Relaxed structures from a DFT study of MeOH adsorbed on bare α-MoO3(010)

They can include metastable forms and reference structures, such as a clean host or a free molecule. Learned potentials proposed many of the starting structures, and made any amorphous part.

A slab (CH4Mo18O55), relaxed in r2SCAN+rVV10 with the first 27 atoms held:
78
Lattice="11.0355 0 0 0 11.7096 0 0 0 23" pbc="T T F"
O 2.753 3.767 5
O 6.432 3.767 5
O 10.111 3.767 5
O 2.753 7.671 5
O 6.432 7.671 5
O 10.111 7.671 5
O 2.753 11.574 5
O 6.432 11.574 5
O 10.111 11.574 5
Mo 2.754 3.602 6.657
Mo 6.432 3.602 6.657
Mo 10.111 3.602 6.657
Mo 2.754 7.505 6.657
Mo 6.432 7.505 6.657
Mo 10.111 7.505 6.657
Mo 2.754 11.409 6.657
Mo 6.432 11.409 6.657
Mo 10.111 11.409 6.657
O 2.754 1.868 6.876
O 6.432 1.868 6.876
O 10.111 1.868 6.876
O 2.754 5.771 6.876
O 6.432 5.771 6.876
O 10.111 5.771 6.876
O 2.754 9.674 6.876
O 6.432 9.674 6.876
O 10.111 9.674 6.876
O 0.919 -0.001 7.201
O 4.589 0.001 7.202
O 0.918 3.897 7.206
O 4.589 3.893 7.194
O 8.273 3.901 7.188
O 0.914 7.803 7.192
O 4.593 7.805 7.19
O 8.272 7.803 7.193
O 8.272 11.707 7.183
O 6.437 3.904 9.017
O 10.108 3.9 9.012
O 2.751 7.799 9.022
O 6.434 7.795 9.027
O 10.111 7.8 9.028
O 6.437 11.703 9.001
O 10.105 11.703 9.005
O 2.755 0.001 9.069
O 2.753 3.891 9.075
O 8.271 2.029 9.33
O 0.917 5.93 9.329
O 4.584 5.928 9.301
O 8.275 5.932 9.344
O 0.915 9.832 9.33
O 4.593 9.824 9.325
O 8.271 9.831 9.335
O 0.896 2.024 9.382
O 4.622 2.032 9.396
Mo 8.268 0.293 9.549
Mo 0.904 0.286 9.575
Mo 4.601 0.293 9.577
Mo 0.909 4.199 9.565
Mo 4.602 4.201 9.585
Mo 8.272 4.196 9.557
Mo 0.915 8.099 9.558
Mo 4.593 8.093 9.554
Mo 8.271 8.098 9.563
O 0.805 0.081 11.226
O 4.714 0.051 11.22
O 8.266 0.128 11.208
O 8.276 4.023 11.216
O 0.831 4.061 11.23
O 4.697 4.127 11.244
O 0.919 7.935 11.217
O 4.589 7.925 11.213
O 8.271 7.94 11.223
O 2.778 2.084 11.844
H 1.858 2.306 12.013
H 4.506 1.943 12.91
C 3.444 2.069 13.107
H 3.298 3.012 13.64
H 3.099 1.237 13.726

A slab (CH4Mo18O55), relaxed in r2SCAN+rVV10 with the first 27 atoms held:
78
Lattice="11.0355 0 0 0 11.7096 0 0 0 23" pbc="T T F"
O 2.753 3.767 5
O 6.432 3.767 5
O 10.111 3.767 5
O 2.753 7.671 5
O 6.432 7.671 5
O 10.111 7.671 5
O 2.753 11.574 5
O 6.432 11.574 5
O 10.111 11.574 5
Mo 2.754 3.602 6.657
Mo 6.432 3.602 6.657
Mo 10.111 3.602 6.657
Mo 2.754 7.505 6.657
Mo 6.432 7.505 6.657
Mo 10.111 7.505 6.657
Mo 2.754 11.409 6.657
Mo 6.432 11.409 6.657
Mo 10.111 11.409 6.657
O 2.754 1.868 6.876
O 6.432 1.868 6.876
O 10.111 1.868 6.876
O 2.754 5.771 6.876
O 6.432 5.771 6.876
O 10.111 5.771 6.876
O 2.754 9.674 6.876
O 6.432 9.674 6.876
O 10.111 9.674 6.876
O 0.911 -0.001 7.201
O 8.276 0 7.202
O 0.912 3.897 7.206
O 4.592 3.901 7.188
O 8.275 3.893 7.193
O 0.915 7.803 7.193
O 4.593 7.803 7.193
O 8.271 7.804 7.189
O 4.593 11.707 7.183
O 2.756 3.9 9.012
O 6.427 3.904 9.017
O 2.753 7.8 9.028
O 6.43 7.795 9.026
O 10.114 7.798 9.021
O 2.76 11.703 9.005
O 6.428 11.703 9
O 10.11 0.001 9.069
O 10.112 3.891 9.075
O 4.593 2.029 9.331
O 0.913 5.929 9.33
O 4.589 5.932 9.344
O 8.28 5.927 9.299
O 0.914 9.832 9.331
O 4.594 9.831 9.334
O 8.272 9.823 9.325
O 0.933 2.024 9.381
O 8.242 2.032 9.395
Mo 4.596 0.293 9.549
Mo 0.925 0.286 9.575
Mo 8.264 0.293 9.576
Mo 0.92 4.199 9.565
Mo 4.592 4.196 9.558
Mo 8.262 4.201 9.585
Mo 0.914 8.099 9.557
Mo 4.593 8.098 9.563
Mo 8.272 8.092 9.554
O 8.151 0.05 11.219
O 1.024 0.081 11.226
O 4.599 0.128 11.208
O 4.589 4.023 11.216
O 0.998 4.059 11.23
O 8.165 4.127 11.244
O 0.91 7.934 11.216
O 4.594 7.94 11.223
O 8.276 7.924 11.213
O 10.083 2.083 11.838
H 11.003 2.308 12.008
H 8.356 1.941 12.906
C 9.42 2.049 13.103
H 9.756 1.198 13.702
H 9.58 2.977 13.658

A slab (CH4Mo18O55), relaxed in r2SCAN+rVV10 with the first 27 atoms held:
78
Lattice="11.0355 0 0 0 11.7096 0 0 0 23" pbc="T T F"
O 2.753 3.767 5
O 6.432 3.767 5
O 10.111 3.767 5
O 2.753 7.671 5
O 6.432 7.671 5
O 10.111 7.671 5
O 2.753 11.574 5
O 6.432 11.574 5
O 10.111 11.574 5
Mo 2.754 3.602 6.657
Mo 6.432 3.602 6.657
Mo 10.111 3.602 6.657
Mo 2.754 7.505 6.657
Mo 6.432 7.505 6.657
Mo 10.111 7.505 6.657
Mo 2.754 11.409 6.657
Mo 6.432 11.409 6.657
Mo 10.111 11.409 6.657
O 2.754 1.868 6.876
O 6.432 1.868 6.876
O 10.111 1.868 6.876
O 2.754 5.771 6.876
O 6.432 5.771 6.876
O 10.111 5.771 6.876
O 2.754 9.674 6.876
O 6.432 9.674 6.876
O 10.111 9.674 6.876
O 0.914 3.898 7.197
O 4.593 3.9 7.193
O 8.272 3.897 7.194
O 0.915 7.803 7.193
O 4.593 7.803 7.193
O 8.271 7.803 7.192
O 0.912 11.708 7.202
O 4.592 11.707 7.186
O 8.275 11.707 7.195
O 2.753 3.898 9.027
O 6.432 3.897 9.03
O 10.112 3.895 9.041
O 2.754 7.799 9.029
O 6.431 7.799 9.029
O 10.112 7.801 9.028
O 2.756 11.704 9.011
O 6.426 11.706 9.014
O 10.114 11.704 9.059
O 4.591 2.028 9.338
O 0.913 5.932 9.338
O 4.593 5.929 9.343
O 8.273 5.929 9.328
O 0.917 9.833 9.337
O 4.592 9.833 9.338
O 8.27 9.832 9.338
O 0.916 2.023 9.357
O 8.272 2.027 9.364
Mo 0.922 0.288 9.565
Mo 4.593 0.293 9.559
Mo 8.263 0.288 9.574
Mo 0.917 4.198 9.567
Mo 4.593 4.194 9.566
Mo 8.27 4.197 9.569
Mo 0.915 8.098 9.564
Mo 4.593 8.098 9.565
Mo 8.271 8.097 9.563
O 0.993 0.11 11.225
O 4.588 0.127 11.216
O 8.191 0.107 11.225
O 0.933 4.044 11.226
O 4.591 4.029 11.224
O 8.258 4.059 11.23
O 0.915 7.937 11.222
O 4.592 7.937 11.223
O 8.272 7.93 11.22
H 10.12 2.045 11.905
C 9.979 1.926 12.991
H 0.04 0.339 13.194
H 8.951 2.192 13.227
O 10.174 0.591 13.411
H 10.652 2.627 13.496
